Relaxed structures: amorphous SiO2/HfO2 with an oxide layer of 75% W and 25% Ta

Each slab has the added oxide between SiO2 below and HfO2 above. Learned potentials melted, quenched and relaxed it. DFT then relaxed only its middle, for up to 12 steps.

A slab (Hf24O119Si24Ta2W6), relaxed in r2SCAN:
175
Lattice="10.5 0 0 0 10.5 0 0 0 31" pbc="T T F"
O 8.393 4.509 5.334
O 8.244 7.063 5.324
O 7.973 9.884 5.408
O 0.347 5.81 5.545
O 7.394 2.097 5.676
O 5.726 4.216 5.809
O 3.001 4.612 5.838
Si 9.213 5.822 5.86
O 9.852 1.128 6.012
Si 7.237 3.66 6.112
Si 8.248 0.815 6.184
Si 8.273 8.459 6.165
O 0.649 3.451 6.255
Si 1.443 4.853 6.348
O 4.195 2.248 6.445
Si 4.308 3.884 6.532
O 9.821 8.393 6.602
Si 0.405 1.994 6.892
O 1.873 1.411 7.143
O 1.326 9.439 7.412
Si 3.43 1.327 7.533
O 9.158 5.789 7.487
O 7.431 8.527 7.581
O 3.8 10.243 7.637
O 7.784 0.582 7.738
O 7.485 3.846 7.725
O 1.698 5.361 7.879
Si 0.031 8.687 8.005
O 4.382 4.26 8.136
O 3.086 7.684 8.199
O 10.147 2.132 8.288
Si 2.68 9.255 8.26
Si 8.338 4.94 8.583
Si 7.905 9.722 8.619
Si 1.965 6.646 8.818
O 0.535 7.417 8.875
O 9.495 9.501 8.949
O 3.798 1.893 9.005
O 7.405 5.987 9.355
Si 4.341 3.34 9.535
O 9.198 4.158 9.682
O 2.112 9.663 9.722
Si 9.989 2.752 9.753
O 7.068 9.711 10.005
O 2.547 6.257 10.24
O 5.733 3.276 10.417
O 9.188 1.606 10.545
O 0.847 3.159 10.51
O 3.319 3.793 10.706
O 5.525 7.113 10.714
Si 7.016 6.447 10.838
Si 2.175 9.355 11.293
O 7.994 7.658 11.364
O 3.779 9.249 11.489
Si 7.362 9.163 11.537
Si 1.959 3.673 11.556
O 7.019 5.128 11.793
Si 2.338 6.555 11.821
O 1.494 7.961 11.829
Si 4.784 8.035 11.836
Si 6.409 3.618 11.883
O 1.424 0.081 11.989
Si 8.693 1.385 12.065
O 7.525 2.495 12.289
O 1.708 5.125 12.295
O 8.21 10.342 12.252
O 3.774 6.927 12.523
O 6.032 8.882 12.466
O 1.982 2.558 12.739
Si 1.081 1.247 13.035
O 10.007 1.62 13.005
O 5.389 3.631 13.175
O 9.456 6.274 13.845
O 1.541 0.631 14.477
O 1.754 6.809 14.53
O 4.785 5.975 14.748
O 3.315 9.086 14.714
Ta 4.938 4.101 14.969
W 0.108 6.317 15.105
O 3.162 3.83 15.233
O 9.008 0.677 15.482
Hf 3.514 7.176 15.637
W 2.291 10.085 15.823
O 5.439 2.47 15.933
O 0.306 4.718 15.885
O 0.83 2.28 16.444
O 10.125 7.46 16.404
O 3.445 0.557 16.692
O 5.793 4.963 16.734
W 9.803 1.387 16.81
O 4.967 8.024 16.809
O 2.227 8.449 16.805
O 0.57 10.224 16.809
Hf 1.919 3.917 16.908
O 7.769 8.633 17.13
O 5.949 0.124 17.235
O 8.645 2.721 17.157
O 2.829 5.843 17.152
W 4.925 1.785 17.645
O 3.48 2.834 17.744
W 6.225 8.897 17.782
Hf 0.469 8.493 17.983
O 8.056 4.813 18.308
O 6.201 2.933 18.359
W 6.332 5.164 18.422
O 9.539 1.091 18.743
O 6.344 6.946 18.828
O 1.432 4.245 18.874
Hf 8.123 2.789 19.163
Hf 2.756 5.954 19.217
O 1.738 9.605 19.183
O 4.766 1.057 19.312
O 4.612 4.916 19.302
O 0.92 6.992 19.307
O 9.563 8.934 19.297
O 6.279 9.307 19.621
O 3.664 7.652 19.8
O 7.535 1.214 20.441
O 9.396 3.659 20.431
O 6.836 4.269 20.405
Hf 9.226 0.018 20.48
O 8.422 6.594 20.525
Ta 2.557 8.906 20.675
Hf 0.89 4.019 20.924
O 2.785 4.893 21.023
Hf 10.116 7.633 21.006
Hf 6.771 7.838 21.058
Hf 5.528 0.579 21.158
Hf 4.778 4.417 21.35
O 3.671 10.208 21.287
O 8.438 9.002 21.463
O 0.402 9.861 21.481
Hf 8.321 4.95 21.731
O 5.361 2.515 21.771
O 10.449 5.65 21.819
O 5.641 6.188 21.751
O 1.648 7.605 21.78
O 0.984 2.458 21.957
O 6.043 9.374 22.185
O 7.737 6.729 22.919
O 9.976 7.878 23.125
O 9.315 3.852 23.233
O 4.316 4.298 23.424
O 6.947 0.917 23.533
O 6.844 4.364 23.543
O 4.383 7.768 23.549
Hf 0.241 9.828 23.498
O 4.333 0.919 23.584
O 9.653 1.021 23.562
Hf 0.892 6.387 23.75
O 1.562 4.391 23.767
Hf 5.823 2.645 23.92
Hf 0.491 2.589 24.027
Hf 5.929 6.178 23.95
O 1.633 0.732 24.092
O 1.655 8.336 24.297
Hf 5.73 9.858 24.263
Hf 8.504 7.6 24.622
O 6.529 8.126 24.752
Hf 8.415 4.292 24.945
O 9.808 6.024 24.957
Hf 8.283 0.978 25.098
Hf 3.109 4.394 25.07
O 9.243 9.499 25.06
Hf 3.209 1.114 25.231
Hf 3.349 7.741 25.207
O 7.177 2.73 25.428
O 7.378 5.966 25.447
O 4.456 2.715 25.46
O 4.534 6.006 25.469
O 2.08 6.149 25.511
O 9.652 2.648 25.58
O 1.978 2.724 25.632
O 3.91 9.695 25.655
O 6.667 0.035 25.838

A slab (Hf24O119Si24Ta2W6), relaxed in r2SCAN:
175
Lattice="10.5 0 0 0 10.5 0 0 0 31" pbc="T T F"
O 4.413 2.258 5.466
O 3.94 5.146 5.516
O 2.058 3.404 5.655
O 4.41 7.723 5.77
O 2.868 0.084 5.927
O 1.858 6.798 5.925
O 5.436 10.142 5.857
Si 3.628 3.621 6
O 9.622 7.086 5.974
O 7.02 7.79 6.132
Si 4.308 0.776 6.215
O 0.536 1.276 6.163
Si 3.434 6.524 6.252
O 0.703 9.109 6.344
Si 5.616 8.594 6.421
O 10.113 3.799 6.495
Si 0.883 2.815 6.584
O 7.891 5.193 6.605
Si 0.564 7.515 6.602
Si 8.194 6.815 6.725
Si 1.424 10.497 6.663
O 8.135 2.381 7.316
Si 8.693 3.921 7.269
O 3.928 3.719 7.589
O 4.317 1.161 7.806
O 3.536 6.479 7.862
O 5.439 8.671 8.038
O 1.507 2.741 8.1
O 0.491 7.145 8.198
O 1.609 0.13 8.285
O 6.822 0.281 8.334
O 8.406 7.182 8.306
Si 4.563 2.6 8.543
Si 7.302 1.797 8.6
O 6.127 2.892 8.641
O 8.848 4.271 8.829
Si 1.221 1.483 9.087
Si 9.74 7.282 9.244
Si 6.03 9.64 9.188
Si 4.134 6.272 9.338
O 10.15 1.523 9.391
O 5.56 5.564 9.708
O 3.976 2.8 9.992
O 0.761 4.563 10.003
O 3.076 5.313 10.001
O 7.781 1.681 10.135
O 9.837 8.696 10.077
O 7.005 8.755 10.119
Si 9.675 4.548 10.183
O 4.108 7.65 10.161
O 4.806 10.105 10.202
O 9.471 6.16 10.421
O 1.944 1.507 10.57
Si 9.261 1.748 10.728
Si 1.905 5.091 11.011
O 9.439 3.303 11.241
Si 4.302 8.876 11.171
Si 3.03 2.529 11.253
Si 5.925 5.307 11.3
Si 6.944 8.124 11.623
Si 9.607 9.312 11.585
O 9.549 0.448 11.662
O 6.602 3.831 11.67
O 6.952 6.515 11.676
O 1.588 6.485 11.805
O 2.231 3.786 11.915
O 2.89 8.953 11.955
O 5.509 8.616 12.24
O 4.712 5.126 12.346
O 8.279 8.714 12.31
O 4.162 2.17 12.379
Si 1.717 7.957 12.457
O 0.359 8.789 12.465
W 5.484 3.289 13.14
O 6.495 2.053 13.724
O 2.031 7.651 14.059
O 2.703 0.723 14.287
O 6.562 4.61 14.454
O 4.276 3.682 14.687
O 4.275 6.446 14.826
W 2.991 7.51 15.575
Ta 5.256 4.934 15.651
O 1.028 9.563 15.785
W 2.36 0.414 15.91
O 3.649 9.102 15.91
O 1.179 1.719 16.373
O 7.538 10.466 16.664
O 6.891 5.893 16.815
O 1.717 7.162 16.827
O 3.791 1.19 16.895
O 4.162 6.466 17.169
O 9.182 7.649 17.161
O 4.925 3.834 17.286
Hf 0.426 8.711 17.476
O 9.127 2.185 17.701
O 6.265 8.153 17.864
W 7.846 0.932 18.018
W 7.849 6.798 18.039
O 1.828 10.226 18.095
O 9.695 10.258 18.194
Hf 0.55 1.555 18.282
O 6.214 1.693 18.286
Ta 4.331 2.384 18.292
O 2.422 2.952 18.558
W 4.937 7.185 18.619
O 8.739 5.441 18.794
O 3.929 8.507 19.262
O 6.352 6.298 19.502
O 0.64 8.354 19.622
O 8.179 7.97 19.68
O 3.812 0.746 19.758
O 0.233 2.898 19.813
O 7.888 0.349 19.88
O 3.824 5.972 19.855
O 4.425 3.228 20.143
O 0.748 5.457 20.127
Hf 2.43 9.774 20.093
O 0.66 0.432 20.16
Hf 2.499 4.382 20.176
O 7.64 3.207 20.29
Hf 9.458 9.517 20.315
Hf 9.326 4.259 20.403
Hf 0.709 7.001 21.44
Hf 4.057 1.743 21.49
Hf 7.745 1.708 21.519
Hf 7.372 7.06 21.492
O 2.449 8.199 21.468
O 5.788 8.233 21.519
Hf 0.605 1.84 21.628
O 2.297 2.991 21.615
Hf 4.187 6.998 21.642
O 9.188 5.682 21.845
O 9.549 8.193 21.788
O 5.886 0.998 21.946
O 2.45 0.413 21.962
O 9.367 0.388 21.968
O 9.474 2.948 22.022
O 2.452 5.669 22.03
O 5.875 5.737 22.062
O 0.629 1.619 23.658
O 4.13 1.617 23.656
O 7.631 1.617 23.656
O 0.629 6.87 23.665
O 4.129 6.868 23.66
O 7.634 6.867 23.663
O 0.632 4.344 23.858
O 4.13 4.343 23.856
O 7.633 4.342 23.856
O 0.632 9.592 23.855
O 4.132 9.591 23.853
O 7.636 9.591 23.855
Hf 2.382 0.207 24.141
Hf 5.884 0.205 24.14
Hf 9.383 0.207 24.142
Hf 2.381 5.458 24.148
Hf 5.883 5.456 24.147
Hf 9.382 5.458 24.149
Hf 0.631 2.87 25.244
Hf 4.131 2.868 25.241
Hf 7.632 2.868 25.242
Hf 0.632 8.123 25.248
Hf 4.133 8.121 25.244
Hf 7.634 8.12 25.246
O 2.384 1.576 25.611
O 5.882 1.576 25.61
O 9.379 1.575 25.614
O 2.387 6.827 25.62
O 5.88 6.828 25.615
O 9.38 6.825 25.624
O 2.381 4.016 25.671
O 5.882 4.016 25.669
O 9.382 4.015 25.672
O 2.381 9.269 25.668
O 5.884 9.268 25.667
O 9.384 9.267 25.671

A slab (Hf24O119Si24Ta2W6), relaxed in r2SCAN:
175
Lattice="10.5 0 0 0 10.5 0 0 0 31" pbc="T T F"
O 0.461 9.756 5.444
O 0.655 1.933 5.549
O 9.621 7.134 5.639
O 3.019 0.403 5.877
O 9.746 4.379 5.943
Si 1.363 0.512 6.053
Si 9.87 8.713 6.137
O 8.379 9.39 6.127
Si 10.28 2.947 6.534
Si 9.252 5.818 6.587
O 5.738 10.232 6.556
Si 4.124 10.233 6.934
O 7.651 5.815 6.992
O 3.642 8.702 6.995
O 8.962 2.128 7.072
O 4.944 6.432 7.07
Si 7.14 9.61 7.184
O 2.16 6.698 7.533
O 0.056 8.493 7.59
O 1.25 0.537 7.669
Si 3.674 7.267 7.705
O 0.745 3.134 7.849
Si 6.43 6.566 7.785
O 6.796 8.162 7.848
O 10.139 5.967 7.943
Si 0.728 7.141 8.186
O 7.773 0.113 8.298
O 4.055 0.388 8.427
Si 8.644 1.46 8.524
Si 0.999 1.764 8.706
O 10.031 1.381 9.34
O 6.143 5.999 9.306
O 3.961 7.389 9.3
O 7.619 2.338 9.484
O 2.192 1.588 9.723
O 0.938 7.372 9.775
Si 3.883 1.05 9.933
Si 4.82 6.353 10.166
O 4.159 2.668 10.303
O 5.581 0.807 10.43
O 3.779 5.176 10.422
Si 6.798 1.776 10.774
O 3.397 10.431 11.119
Si 3.456 3.796 11.163
Si 0.888 7.843 11.298
O 1.874 3.731 11.44
O 0.168 9.312 11.44
O 9.847 4.159 11.536
O 5.393 6.895 11.581
O 7.951 0.972 11.664
O 0.382 1.544 11.825
O 8.01 6.285 11.829
O 6.468 2.995 11.869
O 2.393 8.067 11.928
Si 0.545 3.135 12.058
O 0.077 6.699 12.145
Si 9.413 5.575 12.257
Si 3.015 9.522 12.343
Si 0.382 0.058 12.462
Si 6.582 6.483 12.578
O 4.107 3.866 12.653
Si 5.642 3.671 13.071
Si 8.266 0.906 13.223
O 1.802 10.226 13.24
O 6.25 5.141 13.418
O 4.349 9.296 13.363
O 9.629 0.065 13.519
O 6.583 7.795 13.598
O 0.447 3.248 13.7
O 6.994 0.029 13.814
O 9.116 5.082 13.801
O 8.437 2.369 13.958
O 3.097 1.916 14.303
Si 9.479 3.581 14.288
O 5.567 2.784 14.47
W 5.822 9.249 14.469
O 5.088 0.276 15.436
W 4.249 1.948 15.526
O 2.807 5.841 15.456
O 7.575 8.994 15.77
O 9.609 3.718 15.903
O 5.145 8.208 15.866
O 0.013 9.137 16.076
O 6.838 3.965 16.438
O 3.861 3.553 16.563
O 2.936 1.063 16.748
O 0.274 1.532 16.715
Ta 1.472 10.424 16.744
W 8.925 8.713 16.859
O 2.751 8.922 16.909
W 3.066 5.197 16.989
O 1.354 3.914 17.404
W 10.269 3.119 17.493
O 4.613 6.19 17.594
O 8.854 7.073 17.574
Ta 4.315 8.261 17.614
O 5.585 1.883 17.73
O 8.472 1.934 17.766
W 6.972 3.086 17.873
O 1.95 6.27 17.97
O 8.76 9.867 18.162
O 8.84 4.264 18.278
O 5.428 9.531 18.314
O 1.062 10.294 18.465
O 6.383 4.253 19.243
O 0.05 2.291 19.414
Hf 8.947 6.026 19.485
O 3.769 7.495 19.539
Hf 5.051 0.758 19.651
Hf 8.808 0.866 19.701
O 3.424 2.035 19.748
O 3.452 4.82 19.651
O 0.164 4.912 19.744
O 7.005 6.911 19.741
O 0.026 7.396 19.707
O 3.362 10.076 19.663
O 6.963 1.804 19.831
Hf 5.195 5.899 19.923
Hf 1.767 6.035 20.008
Hf 1.75 0.707 20.175
O 7.941 9.848 20.592
O 10.339 10.472 20.638
O 8.553 4.599 21.046
O 5.366 9.76 21.128
Hf 6.941 3.302 21.24
Hf 3.489 3.418 21.229
Hf 10.46 3.501 21.211
Hf 6.961 8.362 21.234
Hf 3.607 8.731 21.212
Hf 0.081 8.617 21.285
O 1.771 4.572 21.527
O 5.276 4.569 21.464
O 5.185 2.008 21.639
O 8.809 2.09 21.604
O 1.821 7.309 21.621
O 1.888 9.773 21.606
O 1.651 2.094 21.689
O 5.163 7.204 21.659
O 8.812 7.426 21.689
O 3.496 3.185 23.342
O 6.998 3.186 23.342
O 10.499 3.184 23.344
O 0.001 8.437 23.338
O 3.499 8.436 23.34
O 7.001 8.437 23.339
O 3.498 0.658 23.535
O 7 0.66 23.536
O 10.498 0.657 23.538
O 3.499 5.909 23.537
O 6.996 5.909 23.537
O 10.495 5.909 23.538
Hf 1.748 1.772 23.826
Hf 5.249 1.773 23.824
Hf 8.75 1.774 23.827
Hf 1.747 7.022 23.822
Hf 5.248 7.024 23.823
Hf 8.746 7.022 23.824
Hf 3.497 4.436 24.927
Hf 6.995 4.436 24.926
Hf 10.497 4.436 24.928
Hf 3.498 9.687 24.924
Hf 6.999 9.687 24.924
Hf 10.498 9.684 24.925
O 5.247 0.333 25.349
O 1.748 3.141 25.299
O 5.247 3.14 25.297
O 8.749 3.142 25.299
O 1.748 5.582 25.349
O 1.747 8.391 25.293
O 5.25 8.392 25.294
O 8.748 8.391 25.295
O 1.749 0.332 25.352
O 8.747 0.333 25.353
O 5.247 5.582 25.351
O 8.744 5.582 25.352

A slab (Hf24O119Si24Ta2W6), relaxed in r2SCAN:
175
Lattice="10.5 0 0 0 10.5 0 0 0 31" pbc="T T F"
O 3.448 8.718 5.374
O 0.634 7.739 5.529
O 6.03 9.548 5.504
O 8.596 8.468 5.862
O 4.009 0.845 5.97
O 7.993 0.663 6.135
Si 2.166 7.961 6.1
Si 4.506 9.771 6.085
O 9.42 3.087 6.254
O 9.349 5.873 6.346
O 2.666 6.396 6.326
Si 7.485 9.611 6.277
O 3.148 3.468 6.438
Si 9.773 7.464 6.418
O 10.472 0.589 6.52
Si 9.185 1.55 6.813
Si 3.411 1.947 7.033
Si 2.521 4.906 7.034
Si 9.834 4.478 7.059
O 0.948 4.583 7.208
O 1.863 9.152 7.214
Si 1.078 0.036 7.576
O 2.069 1.305 7.691
O 4.611 9.432 7.683
O 7.209 9.273 7.839
O 10.144 7.732 7.995
O 4.399 2.02 8.33
O 8.902 1.745 8.414
O 3.348 5.159 8.391
O 9.188 4.302 8.548
Si 5.838 8.989 8.637
O 0.243 10.16 8.915
O 5.655 7.423 9.026
Si 10.378 8.637 9.323
Si 8.797 3.012 9.406
Si 4.127 1.965 9.953
Si 3.419 4.868 9.975
O 1.154 7.915 10.02
O 5.88 9.819 10.028
O 7.357 3.307 10.112
O 3.273 3.299 10.285
O 3.303 0.643 10.423
Si 5.894 6.623 10.428
O 9.131 8.714 10.367
O 4.844 5.403 10.515
O 9.857 2.818 10.606
O 7.379 5.983 10.598
O 10.074 5.95 10.649
O 2.209 5.584 10.735
O 5.413 2.017 10.978
Si 1.02 6.611 10.971
Si 6.69 2.826 11.536
Si 8.714 5.903 11.528
O 5.604 7.732 11.576
Si 5.89 9.332 11.591
Si 3.212 0.138 11.98
Si 8.788 8.749 11.974
Si 9.355 2.974 12.139
O 2.173 9.44 12.237
O 7.394 9.555 12.196
O 7.963 2.104 12.286
O 8.874 4.534 12.412
O 4.715 10.119 12.385
O 1.043 7.112 12.501
O 8.606 7.208 12.471
O 6.205 3.864 12.746
O 2.623 1.41 12.789
O 10.076 9.332 12.776
O 0.07 2.483 13.027
Si 1.038 8.637 13.058
Si 1.412 1.931 13.73
O 5.757 6.402 13.972
W 5.933 4.777 14.389
O 2.055 3.231 14.492
O 1.367 8.479 14.621
O 1.005 0.811 14.797
O 4.343 4.287 14.898
O 8.819 7.39 15.315
O 4.542 9.317 15.875
O 4.222 1.806 16.004
O 6.905 4.846 15.981
O 9.367 1.993 16.095
W 3.024 3.009 16.08
O 9.908 9.66 16.202
Ta 1.219 8.498 16.498
W 0.144 0.983 16.585
W 8.697 8.194 16.801
O 7.25 9.405 16.849
O 1.599 2.232 16.916
O 2.258 7.038 17.035
O 1.914 9.994 17.097
O 3.338 4.301 17.292
W 5.427 9.362 17.324
O 7.698 6.919 17.699
O 10.255 7.784 17.797
W 7.075 5.102 17.959
O 5.003 0.327 18.229
O 5.05 7.81 18.172
O 10.311 0.759 18.32
O 5.672 4.076 18.292
O 8.46 4.18 18.286
Hf 2.36 5.662 18.422
O 0.82 4.48 18.783
O 3.929 5.747 19.846
O 6.682 5.795 19.818
O 3.857 2.341 20.049
O 1.582 6.67 19.956
O 9.08 9.324 20.007
O 9.129 2.379 20.085
O 6.354 9.32 20.068
O 1.054 2.302 20.233
O 6.347 2.271 20.176
O 9.49 5.805 20.232
O 3.865 9.309 20.15
O 1.087 9.404 20.167
Ta 10.282 3.915 20.305
Hf 5.056 7.68 20.33
Hf 5.029 0.589 20.366
Hf 10.304 0.556 20.387
Hf 5.07 3.939 20.362
Hf 10.327 7.718 20.411
Hf 2.484 2.325 21.604
Hf 7.709 2.307 21.62
Hf 7.84 5.84 21.607
Hf 2.504 5.932 21.649
Hf 7.697 9.34 21.572
Hf 2.452 9.356 21.624
O 3.582 0.61 21.847
O 8.821 0.575 21.825
O 3.55 4.138 21.799
O 8.834 4.058 21.832
O 0.976 4.269 21.855
O 3.649 7.544 21.854
O 8.846 7.617 21.862
O 6.291 4.169 22
O 6.32 7.496 21.956
O 6.288 0.538 22.056
O 1.068 0.585 22.091
O 1.033 7.614 22.117
O 2.177 2.36 23.721
O 7.427 2.35 23.723
O 2.179 5.848 23.716
O 7.428 5.852 23.719
O 7.429 9.346 23.722
O 2.179 9.351 23.721
O 4.902 2.35 23.915
O 10.15 2.355 23.913
O 4.903 5.849 23.912
O 10.153 5.852 23.909
O 4.903 9.349 23.913
O 10.155 9.355 23.915
Hf 0.767 0.605 24.205
Hf 6.018 0.599 24.206
Hf 0.77 4.104 24.203
Hf 6.018 4.101 24.205
Hf 0.77 7.601 24.2
Hf 6.021 7.599 24.206
Hf 3.433 2.351 25.304
Hf 8.684 2.352 25.305
Hf 3.434 5.849 25.301
Hf 8.687 5.85 25.303
Hf 3.435 9.348 25.303
Hf 8.685 9.35 25.304
O 2.141 0.607 25.675
O 4.581 0.598 25.728
O 7.39 0.6 25.675
O 9.831 0.603 25.731
O 2.142 4.107 25.678
O 4.583 4.1 25.729
O 7.393 4.104 25.675
O 9.834 4.102 25.728
O 2.143 7.601 25.672
O 4.583 7.599 25.729
O 7.394 7.601 25.679
O 9.835 7.6 25.725

A slab (Hf24O119Si24Ta2W6), relaxed in r2SCAN:
175
Lattice="10.5 0 0 0 10.5 0 0 0 30" pbc="T T F"
O 6.463 9.793 5.005
O 0.962 0.732 5.058
O 8.982 10.395 5.065
O 8.366 7.775 5.242
O 3.79 0.089 5.286
O 9.45 2.54 5.306
O 7.145 3.904 5.385
O 9.337 5.275 5.615
Si 7.912 9.303 5.583
Si 9.97 1.032 5.666
O 4.889 5.607 5.689
O 4.597 8.189 5.733
Si 5.062 9.721 5.843
Si 2.286 0.317 5.922
O 4.737 3.018 5.928
Si 8.681 3.822 5.953
Si 5.747 4.28 6.12
Si 9.066 6.73 6.297
Si 4.341 6.861 6.594
O 0.046 7.358 6.627
O 1.889 9.407 6.634
O 2.49 1.681 6.796
O 2.732 6.909 6.939
Si 3.699 2.698 7.118
Si 1.471 7.931 7.191
O 7.829 9.237 7.217
O 9.979 0.842 7.282
O 5.452 10.163 7.382
O 8.748 3.639 7.573
O 8.011 6.479 7.557
O 3.157 4.156 7.658
O 6.177 4.528 7.671
O 5.326 6.929 7.903
O 4.516 2.015 8.337
O 0.675 4.201 8.297
Si 6.609 5.971 8.278
Si 6.807 9.943 8.272
O 7.662 0.824 8.617
Si 9.281 1.028 8.733
O 1.131 7.831 8.782
Si 9.688 3.871 8.852
Si 2.176 4.25 8.929
O 9.584 2.42 9.53
O 10.106 10.48 9.647
O 2.458 5.641 9.684
O 6.78 9.225 9.716
Si 3.816 1.886 9.825
O 9.243 5.08 9.817
O 2.583 2.976 9.876
O 6.75 5.816 9.866
Si 1.841 7.096 10.029
O 3.209 0.399 10.11
O 3.002 8.151 10.403
Si 8.168 5.959 10.642
O 8.495 7.529 10.677
O 4.938 2.237 10.951
Si 7.672 8.869 11.068
Si 2.823 9.627 11.063
O 0.826 6.751 11.283
Si 10.307 10.459 11.259
O 1.251 9.708 11.519
O 8.852 9.811 11.693
O 0.167 4.053 12.039
O 10.452 1.338 12.064
O 8.104 5.502 12.17
O 6.539 8.779 12.212
O 3.933 9.557 12.234
Si 5.399 2.637 12.443
O 6.916 3.265 12.572
O 4.721 6.937 12.685
W 0.803 5.587 12.774
Si 5.045 8.491 12.789
O 4.374 3.625 13.167
O 2.506 5.738 13.178
O 5.657 1.243 13.302
Si 7.526 4.58 13.363
Hf 10.276 2.588 13.549
O 10.259 6.434 13.938
Hf 4.423 5.44 14.006
O 8.708 1.397 14.237
O 6.42 5.314 14.236
O 8.807 4.076 14.255
O 0.879 4.173 14.371
O 5.008 8.806 14.38
W 6.952 1.288 14.652
O 1.142 1.471 14.754
O 6.564 2.63 15.634
O 6.631 10.353 15.617
Hf 10.133 5.071 15.674
O 3.638 0.326 15.813
O 3.903 5.532 15.918
W 2.347 1.519 16.069
O 3.101 3.093 16.121
Ta 4.873 9.19 16.21
O 0.932 6.598 16.404
O 6.213 7.735 16.593
O 3.299 8.261 16.62
O 8.452 5.89 16.653
O 10.418 3.453 16.755
Hf 3.778 4.5 17.592
W 7.031 6.476 17.561
O 1.652 1.334 17.719
W 1.749 7.592 17.658
O 5.833 5.211 17.771
O 5.433 9.966 17.829
O 1.444 9.356 18.012
O 4.84 2.63 18.079
Hf 0.342 2.923 18.626
O 2.003 4.114 18.61
O 2.978 6.667 18.621
O 0.376 7.231 18.91
O 7.599 7.09 19.136
O 9.574 4.189 19.288
O 10.089 0.854 19.416
O 5.206 7.783 19.506
Hf 1.662 0.171 19.656
O 3.604 0.411 19.668
O 4.248 4.366 19.703
W 5.405 2.733 19.77
Hf 5.349 9.968 19.763
O 6.848 3.727 19.879
O 6.529 1.176 20.046
O 1.592 2.315 20.39
O 1.883 8.827 20.624
Hf 3.421 7.418 20.684
Hf 8.648 0.432 20.812
Hf 2.629 3.978 20.811
Hf 0.282 7.463 20.846
O 7.16 9.256 20.779
Hf 8.536 4.287 20.921
O 1.96 5.991 21.009
Ta 6.411 7.418 21.035
O 4.375 2.538 21.298
O 7.265 5.855 21.319
O 9.829 9.309 21.317
O 9.12 2.332 21.387
O 9.829 5.822 21.427
O 4.612 8.993 21.444
O 4.772 6.197 21.462
O 3.169 0.582 23.026
O 8.422 0.588 23.012
O 3.17 4.071 23.033
O 8.423 4.084 23.012
O 3.172 7.57 23.026
O 8.425 7.582 23.01
O 0.447 0.584 23.222
O 5.693 0.584 23.21
O 0.448 4.082 23.225
O 5.695 4.082 23.216
O 0.451 7.584 23.217
O 5.696 7.58 23.206
Hf 4.575 2.332 23.512
Hf 9.832 2.334 23.504
Hf 4.578 5.83 23.511
Hf 9.833 5.834 23.5
Hf 4.58 9.33 23.503
Hf 9.835 9.334 23.501
Hf 1.915 0.58 24.613
Hf 7.163 0.584 24.595
Hf 1.913 4.079 24.617
Hf 7.167 4.084 24.597
Hf 1.915 7.579 24.611
Hf 7.166 7.583 24.592
O 0.763 2.331 25.041
O 3.206 2.324 24.99
O 6.015 2.333 25.032
O 8.454 2.337 24.969
O 0.762 5.834 25.037
O 3.205 5.828 24.985
O 6.015 5.837 25.032
O 8.455 5.838 24.964
O 0.764 9.331 25.039
O 3.206 9.325 24.974
O 6.015 9.334 25.025
O 8.454 9.334 24.962
